Relaxed point defects in Li2TiGeO5 (P4/nmm)

Each is one defect in a periodic cell, named by the atoms that it adds and removes. Nearby atoms may have rearranged, and its site needn't be the most stable one. Unless it was free, the lattice is the bulk crystal's, which may come from another functional.

F in place of one O atom (FGe12Li24O59Ti12, charge -1, atomic moments summing to 1.8 μB), loosely relaxed in r2SCAN+rVV10:
108
Lattice="6.5941 -6.5941 4.3907 -6.5941 -6.5941 -4.3907 6.5941 0 -8.7814" pbc="T T T"
Li -0.052 -6.667 -11.05
O -1.629 -6.345 -9.86
O 4.96 -10.134 -9.826
O 3.064 -8.25 -9.83
O 0.253 -8.235 -9.846
O 4.959 -6.352 -9.846
F 1.639 -4.93 -9.786
O 4.958 -3.543 -9.845
Ti 4.947 -8.239 -9.274
Ti 4.947 -1.655 -9.275
Ge 4.956 -11.541 -8.773
Ge 1.653 -8.241 -8.777
Ge 4.942 -4.948 -8.788
Ti 1.649 -4.945 -7.781
O 3.534 -11.542 -7.735
O 6.375 -11.543 -7.722
O 1.646 -9.679 -7.744
O -0.305 -4.944 -7.652
O 3.604 -4.947 -7.657
O 6.37 -4.947 -7.75
O 1.652 -6.928 -7.627
O 1.654 -2.963 -7.62
O -1.585 -8.161 -7.538
O 4.95 -8.21 -7.539
O 4.954 -1.679 -7.539
Li -0.166 -6.765 -6.692
Li 3.457 -6.762 -6.687
Li 3.458 -3.131 -6.686
Li 3.267 -9.93 -6.561
Li 6.555 -9.836 -6.646
Li -3.303 -6.595 -6.605
Li 6.613 -6.588 -6.579
Li 6.613 -3.307 -6.58
Li 9.891 -3.306 -6.58
O 1.648 -4.949 -5.718
O 8.235 -4.946 -5.643
O 4.964 -10.143 -5.472
O 6.848 -8.257 -5.455
O 0.213 -8.282 -5.422
O 3.077 -8.284 -5.425
O 9.658 -8.241 -5.437
O -1.688 -6.367 -5.43
O 4.972 -6.375 -5.429
O 11.554 -6.354 -5.435
O 4.971 -3.517 -5.43
O 3.077 -1.609 -5.425
Ti -1.677 -8.255 -4.876
Ti 4.97 -8.269 -4.876
Ti 4.97 -1.625 -4.874
Ge 4.963 -11.54 -4.404
Ge 1.645 -8.251 -4.404
Ge 8.247 -8.249 -4.383
Ge -1.658 -4.947 -4.396
Ge 4.942 -4.945 -4.407
Ge 1.645 -1.645 -4.405
Ti 1.643 -4.948 -3.956
Ti 1.643 -11.542 -3.905
Ti 8.236 -4.947 -3.918
O 3.523 -11.54 -3.383
O 1.642 -6.832 -3.367
O 8.239 -6.809 -3.353
O -0.232 -4.946 -3.365
O 3.518 -4.946 -3.373
O 1.642 -3.063 -3.367
O 1.639 -9.66 -3.34
O -4.938 -6.833 -3.345
O -3.062 -4.952 -3.321
O 6.35 -4.945 -3.347
O 5.01 -8.33 -3.148
O -1.727 -8.244 -3.149
Li 6.424 -9.721 -2.302
Li -3.206 -6.693 -2.286
Li 0.001 -9.9 -2.198
Li 3.295 -9.888 -2.217
Li 0.042 -6.559 -2.176
Li 6.602 -6.568 -2.184
Li 9.86 -6.557 -2.169
Li 3.24 -6.543 -2.174
Li 0.04 -3.335 -2.178
Li 3.243 -3.345 -2.179
Li 6.601 -3.325 -2.184
O 1.661 -11.545 -1.271
O 1.659 -4.951 -1.244
O 8.228 -4.948 -1.241
O 0.242 -8.246 -1.067
O 3.041 -8.225 -1.083
O 4.917 -6.346 -1.072
O 4.914 -3.545 -1.07
O 0.242 -1.652 -1.069
O 3.041 -1.664 -1.085
O 4.902 -10.118 -1.035
O 6.807 -8.207 -1.032
Ti 4.918 -8.229 -0.483
Ge 1.647 -8.246 -0.01
Ge 4.933 -4.945 -0.006
Ge 1.647 -1.651 -0.012
Ti 1.661 -11.545 0.449
Ti 1.65 -4.95 0.487
O 1.659 -9.661 1.043
O 1.654 -6.839 1.047
O 8.232 -6.829 1.048
O 6.347 -4.946 1.041
O 1.656 -3.059 1.044
O 3.534 -4.949 1.061
O 4.872 -8.233 1.245
Li 3.374 -9.812 2.121
Li 3.301 -6.596 2.197
Li 6.591 -6.594 2.188

F in place of one O atom (FGe12Li24O59Ti12, atomic moments summing to 0.9 μB), loosely relaxed in r2SCAN+rVV10:
108
Lattice="6.5941 -6.5941 4.3907 -6.5941 -6.5941 -4.3907 6.5941 0 -8.7814" pbc="T T T"
Li -0.006 -6.625 -10.999
O 0.254 -8.239 -9.851
O -1.627 -6.347 -9.86
O 4.978 -10.127 -9.815
O 3.073 -8.253 -9.816
O 4.963 -6.36 -9.845
F 1.584 -4.936 -9.82
O 4.965 -3.535 -9.846
Ti 4.947 -8.238 -9.269
Ti 4.947 -1.657 -9.269
Ge 4.956 -11.541 -8.765
Ge 1.651 -8.245 -8.769
Ge 4.948 -4.947 -8.791
Ti 1.643 -4.945 -7.809
O 6.377 -4.947 -7.754
O 3.524 -11.54 -7.749
O 6.386 -11.543 -7.723
O 1.631 -9.683 -7.741
O -0.299 -4.946 -7.661
O 3.591 -4.945 -7.69
O -1.561 -8.159 -7.554
O 1.648 -6.93 -7.626
O 1.648 -2.963 -7.621
O 4.94 -8.209 -7.546
O 4.939 -1.687 -7.546
Li -0.154 -6.781 -6.695
Li 3.427 -6.757 -6.674
Li 3.439 -3.126 -6.684
Li 3.249 -9.946 -6.553
Li 6.6 -9.875 -6.596
Li -3.302 -6.591 -6.601
Li 6.634 -6.564 -6.552
Li 6.638 -3.333 -6.55
O 1.651 -4.948 -5.736
O 8.178 -4.945 -5.646
O 4.968 -10.14 -5.47
O 6.848 -8.25 -5.459
O 0.204 -8.296 -5.405
O 3.079 -8.295 -5.416
O 9.667 -8.239 -5.424
O -1.685 -6.374 -5.428
O 4.961 -6.378 -5.428
O 11.571 -6.362 -5.423
O 4.962 -3.514 -5.427
O 3.08 -1.599 -5.414
Ti -1.682 -8.259 -4.883
Ti 4.973 -8.268 -4.886
Ti 4.973 -1.625 -4.885
Ge 4.962 -11.54 -4.4
Ge 1.645 -8.256 -4.395
Ge 8.245 -8.245 -4.377
Ge -1.652 -4.947 -4.399
Ge 4.933 -4.946 -4.403
Ge 1.645 -1.64 -4.395
Ti 1.642 -4.948 -3.983
Ti 1.652 -11.542 -3.908
Ti 8.218 -4.946 -3.922
O 3.527 -11.54 -3.369
O 1.636 -6.825 -3.376
O 8.226 -6.804 -3.351
O -0.225 -4.948 -3.369
O 3.501 -4.945 -3.379
O 1.634 -3.07 -3.374
O 1.644 -9.666 -3.332
O -4.927 -6.827 -3.344
O -3.061 -4.949 -3.326
O 6.335 -4.946 -3.335
O 5.029 -8.326 -3.165
O -1.758 -8.247 -3.162
Li 6.447 -9.714 -2.296
Li -3.2 -6.697 -2.283
Li -3.258 -9.863 -2.213
Li 0.031 -9.922 -2.169
Li 3.297 -9.892 -2.216
Li 0.046 -6.56 -2.178
Li 6.582 -6.579 -2.195
Li 9.836 -6.534 -2.154
Li 0.046 -3.336 -2.179
Li 6.582 -3.316 -2.195
Li 3.192 -6.505 -2.136
Li 3.195 -3.386 -2.139
O 1.65 -11.547 -1.247
O 1.695 -4.951 -1.216
O 8.259 -4.95 -1.241
O 0.236 -8.241 -1.057
O 3.039 -8.23 -1.087
O 4.9 -6.35 -1.061
O 4.898 -3.544 -1.06
O 0.237 -1.654 -1.057
O 3.04 -1.663 -1.088
O 4.908 -10.114 -1.037
O 6.797 -8.195 -1.014
Ti 4.911 -8.229 -0.493
Ge 1.648 -8.246 -0.006
Ge 4.935 -4.947 0.004
Ge 1.649 -1.651 -0.007
Ti 1.664 -11.544 0.47
Ti 1.663 -4.95 0.514
O 1.668 -9.666 1.045
O 6.357 -4.946 1.038
O 1.669 -3.059 1.048
O 1.667 -6.839 1.051
O 8.238 -6.824 1.059
O 3.542 -4.95 1.084
O 4.834 -8.241 1.229
Li 3.393 -9.795 2.109
Li 3.338 -6.631 2.175
Li 6.628 -6.563 2.225
